Relaxed structures from a DFT study of In on Ga's site next to a vacancy of Ga in Ga2O3 (C2/m)

They can include metastable forms and reference structures, such as a clean host or a free molecule. Learned potentials proposed many of the starting structures, and made any amorphous part.

A periodic cell (Ga66InO102, charge -2, net moment 1 μB), relaxed in r2SCAN:
169
Lattice="-3.3555 -4.5596 -11.2827 -1.3864 -12.1589 5.6413 -10.8701 6.0794 -5.6413" pbc="T T T"
Ga -13.571 -1.524 -15.26
Ga -13.57 1.491 -15.249
O -13.062 -4.555 -13.522
O -13.068 -1.525 -13.494
O -13.083 1.47 -13.481
Ga -10.175 -3.006 -12.941
Ga -10.169 0.079 -12.936
O -9.197 -4.524 -12.652
O -9.206 -1.47 -12.657
Ga -13.4 -6.086 -12.403
Ga -13.409 -3.043 -12.353
Ga -13.397 -0.022 -12.301
O -11.567 -6.088 -11.727
O -11.535 -3.02 -11.659
O -5.373 -4.503 -11.615
O -11.502 0.004 -11.631
O -13.604 -7.605 -10.962
O -7.375 -6.082 -11.032
O -13.594 -4.55 -10.97
O -7.458 -3.032 -10.913
O -13.574 -1.516 -10.912
Ga -11.744 -7.602 -10.269
Ga -11.737 -4.544 -10.277
Ga -11.691 -10.613 -10.202
Ga -5.687 -6.084 -10.194
Ga -5.579 -3.056 -10.237
Ga -11.665 -1.539 -10.208
Ga -11.641 1.519 -10.239
O -3.704 -6.096 -9.913
O -9.754 -1.563 -9.901
O -9.733 1.541 -9.895
O -9.883 -7.572 -9.848
O -9.877 -4.583 -9.847
Ga -8.791 -8.997 -9.62
Ga -8.793 -3.152 -9.619
Ga -8.79 -0.018 -9.623
O -12.027 -12.141 -9.068
O -12.076 -9.107 -9.066
O -5.886 -7.633 -9.057
O -11.926 -6.072 -9.134
O -12.07 -3.041 -9.067
O -5.902 -1.521 -9.094
O -11.997 -0.01 -9.075
O -5.893 -4.548 -9.041
O -12.009 3 -9.047
Ga -10.058 -6.074 -8.648
O -8.273 -9.112 -7.853
O -8.344 -6.084 -7.89
O -8.268 -3.054 -7.855
O -8.341 -12.138 -7.842
O -8.309 -0.031 -7.85
Ga -5.442 -13.68 -7.291
Ga -5.45 -10.646 -7.317
Ga -11.565 -8.95 -7.304
Ga -5.42 -7.607 -7.296
Ga -5.406 -4.564 -7.284
Ga -11.561 -3.209 -7.306
Ga -5.464 -1.534 -7.315
Ga -11.55 -0.081 -7.299
Ga -11.553 2.984 -7.276
O -4.449 -12.16 -7.006
O -10.589 -10.538 -7.03
O -4.444 -9.136 -7.018
O -10.503 -7.453 -7.012
O -4.434 -6.093 -6.994
O -10.499 -4.707 -7.012
O -4.434 -3.032 -7.016
O -10.58 -1.623 -7.027
O -10.559 1.455 -7.008
O -10.577 4.538 -7.023
Ga -8.683 -13.674 -6.676
Ga -8.685 -10.611 -6.691
Ga -8.555 -7.587 -6.701
Ga -8.546 -4.577 -6.702
Ga -2.514 -3.091 -6.675
Ga -8.674 -1.559 -6.697
Ga -8.661 1.491 -6.705
O -6.778 -13.657 -6
O -6.772 -10.644 -6.002
O -12.892 -9.138 -6.002
O -6.737 -7.599 -5.98
O -6.732 -4.563 -5.976
O -6.78 -1.526 -5.997
O -6.792 1.538 -6
O -12.763 -6.087 -5.776
Ga -10.808 -6.089 -5.519
O -8.847 -6.08 -5.355
O -8.839 -12.151 -5.287
O -8.813 -9.112 -5.278
O -2.697 -4.583 -5.259
O -8.805 -3.051 -5.28
O -2.688 -1.617 -5.253
O -8.823 -0.017 -5.292
O -8.847 3.039 -5.26
Ga -6.945 -12.156 -4.6
Ga -6.95 -9.112 -4.591
Ga -6.942 -3.027 -4.573
Ga -6.938 0 -4.592
Ga -6.95 3.052 -4.577
Ga -13.094 -7.602 -4.492
Ga -7.034 -6.069 -4.547
O -5.052 -15.217 -4.296
O -5.048 -9.086 -4.293
O -11.178 -7.552 -4.308
O -5.07 -6.058 -4.25
O -11.188 -4.633 -4.315
O -5.041 -3.037 -4.278
O -11.133 -1.583 -4.267
O -5.021 0.027 -4.305
O -11.153 1.488 -4.269
O -5.019 -12.152 -4.238
Ga -4.06 -13.71 -4.017
Ga -4.05 -10.598 -4.031
Ga -10.166 -9.028 -3.982
Ga -4.059 -7.565 -3.978
Ga -4.051 -4.552 -3.961
Ga -10.167 -3.167 -4.01
Ga -4.053 -1.512 -3.996
Ga -10.171 -0.043 -4.007
O -7.295 -10.632 -3.444
O -7.298 -7.604 -3.418
O -7.306 -4.541 -3.418
O -7.258 -1.503 -3.421
O -7.282 1.53 -3.436
O -3.509 -13.839 -2.291
O -3.527 -10.47 -2.292
O -3.565 -1.513 -2.257
O -9.722 -9.125 -2.195
O -3.602 -7.541 -2.205
O -3.593 -4.529 -2.189
O -9.73 -3.074 -2.234
O -3.614 1.529 -2.18
O -9.639 -6.107 -2.143
Ga -6.844 -10.631 -1.666
Ga -6.826 -7.595 -1.65
Ga -6.826 -4.547 -1.653
Ga -6.796 -1.503 -1.628
O -5.892 -12.161 -1.413
O -5.84 -9.116 -1.371
O -5.849 -6.071 -1.359
O -11.962 -4.572 -1.4
O -5.842 -3.042 -1.36
In -3.779 -12.155 -1.101
Ga -3.913 -9.057 -1.04
Ga -10.084 -7.643 -0.997
Ga -3.931 -6.036 -1.031
Ga -10.088 -4.548 -1.04
Ga -3.92 -2.977 -1.005
Ga -3.927 -0.047 -1.001
O -2.028 -9.113 -0.368
O -8.179 -7.581 -0.359
O -2.02 -6.102 -0.363
O -8.202 -4.597 -0.386
O -1.997 -3.113 -0.351
O -4.088 -10.54 0.404
O -4.09 -7.574 0.363
O -10.245 -6.092 0.391
O -4.091 -4.562 0.373
Ga -2.168 -7.618 1.024
Ga -2.196 -4.566 1.036
Ga -2.23 -10.655 1.141
O -6.427 -9.078 1.376
O -6.416 -6.016 1.38
Ga -5.436 -10.605 1.688
Ga -5.434 -7.543 1.662
O -2.555 -9.101 2.228
O -2.522 -6.101 2.191
O -2.677 -12.166 2.299
Ga -2.099 -12.178 4.017
